Relaxed surfaces of ScCu (Pm-3m)

Miller indices refer to the conventional cell with roughly a = 3.2 Å. A slab's termination, or an adsorbate's site, needn't be the most stable one. Unless it was free, the lattice is the bulk crystal's, which may come from another functional.

A (110) slab (7 Cu and 7 Sc atoms), relaxed in r2SCAN:
14
Lattice="3.2363 0 0 0 4.5768 0 0 0 28.6305" pbc="T T F"
Sc 0 0 7.39
Cu 1.618 2.288 7.7
Cu 1.618 0 9.546
Sc 0 2.288 9.785
Sc 0 0 12.003
Cu 1.618 2.288 12.11
Cu 1.618 0 14.315
Sc 0 2.288 14.315
Cu 1.618 2.288 16.521
Sc 0 0 16.627
Sc 0 2.288 18.845
Cu 1.618 0 19.085
Cu 1.618 2.288 20.931
Sc 0 0 21.24

A (211) slab (24 Cu and 24 Sc atoms), relaxed in r2SCAN:
48
Lattice="5.6055 0 0 0 9.1537 0 0 0 30.7546" pbc="T T F"
Sc 0.229 0 7.451
Cu 2.973 0 7.883
Sc 3.855 2.381 8.74
Sc 3.855 6.773 8.74
Cu 1.056 1.981 8.979
Cu 1.056 7.173 8.979
Sc 1.526 4.577 9.814
Cu 4.864 0 9.854
Sc 2.042 0 10.299
Cu 4.367 4.577 10.263
Cu 2.679 2.546 11.226
Cu 2.679 6.608 11.226
Sc 5.516 2.237 11.434
Sc 5.516 6.917 11.434
Cu 0.946 4.577 12.465
Sc 3.758 0 12.783
Sc 3.687 4.577 12.754
Cu 0.903 0 12.941
Sc 1.899 2.304 14.003
Sc 1.899 6.85 14.003
Cu 4.717 2.203 14.165
Cu 4.717 6.95 14.165
Cu 2.77 0 15.288
Sc 0.011 4.577 15.264
Sc 5.594 0 15.491
Cu 2.835 4.577 15.467
Cu 0.888 2.373 16.589
Cu 0.888 6.78 16.589
Sc 3.707 2.273 16.752
Sc 3.707 6.881 16.752
Cu 4.703 4.577 17.814
Sc 1.918 0 18.001
Sc 1.848 4.577 17.972
Cu 4.659 0 18.289
Sc 0.089 2.34 19.321
Sc 0.089 6.814 19.321
Cu 2.927 2.031 19.528
Cu 2.927 7.123 19.528
Cu 1.239 0 20.492
Sc 3.563 4.577 20.455
Sc 4.08 0 20.941
Cu 0.742 4.577 20.901
Cu 4.55 2.596 21.776
Cu 4.55 6.558 21.776
Sc 1.75 2.196 22.014
Sc 1.75 6.958 22.014
Cu 2.632 4.577 22.871
Sc 5.376 4.577 23.304

A (221) slab (28 Cu and 28 Sc atoms), relaxed in r2SCAN:
56
Lattice="7.2366 0 0 -2.8946 8.6839 0 0 0 30.0028" pbc="T T F"
Cu 0.993 0.352 7.833
Sc 1.312 3.018 8.065
Sc -0.089 7.052 8.099
Cu 3.392 1.151 8.677
Cu 2.121 5.527 8.799
Sc 4.456 3.896 8.949
Sc 2.926 8.229 8.915
Cu -0.68 2.142 9.682
Cu 5.002 6.546 9.669
Sc 1.465 0.489 10.269
Sc 0.017 4.826 10.29
Cu 2.339 3.204 10.474
Cu 0.886 7.516 10.527
Sc 4.352 1.452 11.2
Sc 2.911 5.794 11.268
Cu 4.987 4.06 11.618
Cu 3.545 8.43 11.568
Sc 0 2.414 12.313
Sc -1.44 6.753 12.303
Cu 2.198 0.719 12.995
Cu 0.741 5.087 12.982
Sc 2.877 3.363 13.358
Sc 1.444 7.727 13.367
Cu 5.023 1.69 13.978
Cu 3.579 6.002 14.015
Sc 5.775 4.342 14.402
Sc 4.327 8.673 14.396
Cu 0.717 2.639 15.013
Cu -0.717 7.01 14.99
Sc 2.91 0.976 15.606
Sc 1.462 5.307 15.601
Cu 3.658 3.647 15.988
Cu 2.213 7.959 16.025
Sc 5.793 1.922 16.636
Sc 4.36 6.286 16.645
Cu 0.697 0.246 17.007
Cu -0.741 4.561 17.021
Sc 1.44 2.896 17.7
Sc 0 7.235 17.69
Cu 3.691 1.219 18.435
Cu 2.25 5.588 18.385
Sc 4.326 3.855 18.735
Sc 2.885 8.197 18.802
Cu 6.35 2.133 19.476
Cu 4.898 6.444 19.529
Sc 1.43 0.476 19.734
Sc -0.017 4.823 19.713
Cu 2.235 3.103 20.333
Cu 0.68 7.507 20.321
Sc 4.311 1.42 21.088
Sc 2.78 5.752 21.054
Cu 5.116 4.122 21.204
Cu 3.845 8.498 21.326
Sc 0.089 2.597 21.904
Sc -1.312 6.631 21.938
Cu 1.902 0.613 22.17

A (100) slab (5 Cu and 5 Sc atoms), relaxed in r2SCAN with the first 4 atoms held:
10
Lattice="3.2363 0 0 0 3.2363 0 0 0 29.4634" pbc="T T F"
Cu 1.618 1.618 12.304
Sc 0 0 13.923
Cu 1.618 1.618 15.541
Sc 0 0 17.159
Sc 0 0 7.536
Cu 1.618 1.618 8.98
Sc 0 0 10.684
Cu 1.618 1.618 18.739
Sc 0 0 20.396
Cu 1.618 1.618 21.891

A (110) slab (4 Cu and 4 Sc atoms), relaxed in r2SCAN:
8
Lattice="3.2363 0 0 0 4.5768 0 0 0 21.7653" pbc="T T F"
Sc 0 0 7.37
Cu 1.618 2.288 7.708
Cu 1.618 0 9.478
Sc 0 2.288 9.794
Sc 0 0 11.971
Cu 1.618 2.288 12.287
Cu 1.618 0 14.057
Sc 0 2.288 14.395

A (110) slab with H added as an adsorbate (8 Cu, 1 H and 8 Sc atoms), relaxed in r2SCAN with the first 8 atoms held:
17
Lattice="3.2363 4.5768 0 -3.2363 4.5768 0 0 0 21.7653" pbc="T T F"
Sc 0 0 6.12
Sc 0 4.577 6.12
Cu -1.618 2.288 6.458
Cu 1.618 2.288 6.458
Cu -1.618 4.577 8.228
Cu 1.618 4.577 8.228
Sc 0 2.288 8.544
Sc 0 6.865 8.544
Sc -3.225 4.588 10.725
Sc -0.019 4.63 10.718
Cu -1.54 2.332 11.002
Cu 1.531 2.372 11.022
Cu 1.586 4.577 12.76
Cu -1.585 4.566 12.896
Sc 0.04 6.942 13.116
Sc -0.049 2.329 13.174
H -1.629 3.291 14.136

A (110) slab with H added as an adsorbate (8 Cu, 1 H and 8 Sc atoms), relaxed in r2SCAN with the first 8 atoms held:
17
Lattice="3.2363 4.5768 0 -3.2363 4.5768 0 0 0 21.7653" pbc="T T F"
Sc 0 0 6.12
Sc 0 4.577 6.12
Cu -1.618 2.288 6.458
Cu 1.618 2.288 6.458
Cu -1.618 4.577 8.228
Cu 1.618 4.577 8.228
Sc 0 2.288 8.544
Sc 0 6.865 8.544
Sc 0 0 10.72
Sc 0 4.577 10.72
Cu -1.618 2.288 11.014
Cu 1.618 2.288 11.045
Cu 1.618 4.499 12.753
Cu -1.618 4.655 12.753
Sc -0.072 2.288 13.186
Sc 0.072 6.865 13.186
H -1.618 2.288 14.433

A (110) slab with H added as an adsorbate (8 Cu, 1 H and 8 Sc atoms), relaxed in r2SCAN with the first 8 atoms held:
17
Lattice="3.2363 4.5768 0 -3.2363 4.5768 0 0 0 21.7653" pbc="T T F"
Sc 0 0 6.12
Sc 0 4.577 6.12
Cu -1.618 2.288 6.458
Cu 1.618 2.288 6.458
Cu -1.618 4.577 8.228
Cu 1.618 4.577 8.228
Sc 0 2.288 8.544
Sc 0 6.865 8.544
Sc 0.001 4.577 10.71
Sc 3.235 4.577 10.71
Cu -1.618 2.321 11.119
Cu -1.618 6.833 11.119
Cu -1.618 4.577 12.843
Cu 1.618 4.577 12.791
Sc 0 2.288 13.206
Sc 0 6.865 13.206
H -1.618 4.577 14.411

A (110) slab with N added as an adsorbate (8 Cu, 1 N and 8 Sc atoms), relaxed in r2SCAN with the first 8 atoms held:
17
Lattice="3.2363 4.5768 0 -3.2363 4.5768 0 0 0 21.7653" pbc="T T F"
Sc 0 0 6.12
Sc 0 4.577 6.12
Cu -1.618 2.288 6.458
Cu 1.618 2.288 6.458
Cu -1.618 4.577 8.228
Cu 1.618 4.577 8.228
Sc 0 2.288 8.544
Sc 0 6.865 8.544
Sc 0 4.534 10.654
Sc 0 0.043 10.82
Cu -1.499 6.855 10.944
Cu 1.499 6.855 10.944
Cu -1.254 4.66 12.916
Cu 1.254 4.66 12.916
N 0 0.079 12.994
Sc 0 2.125 13.105
Sc 0 7.188 13.176

A (110) slab (8 Cu and 8 Sc atoms), relaxed in r2SCAN with the first 8 atoms held:
16
Lattice="3.2363 4.5768 0 -3.2363 4.5768 0 0 0 21.7653" pbc="T T F"
Sc 0 0 6.12
Sc 0 4.577 6.12
Cu -1.618 2.288 6.458
Cu 1.618 2.288 6.458
Cu -1.618 4.577 8.228
Cu 1.618 4.577 8.228
Sc 0 2.288 8.544
Sc 0 6.865 8.544
Sc 0 0.023 10.729
Sc 0 4.556 10.727
Cu -1.524 6.866 11.047
Cu 1.524 6.866 11.047
Cu -1.619 4.579 12.813
Cu 1.619 4.579 12.813
Sc 0 2.295 13.118
Sc 0 6.866 13.195
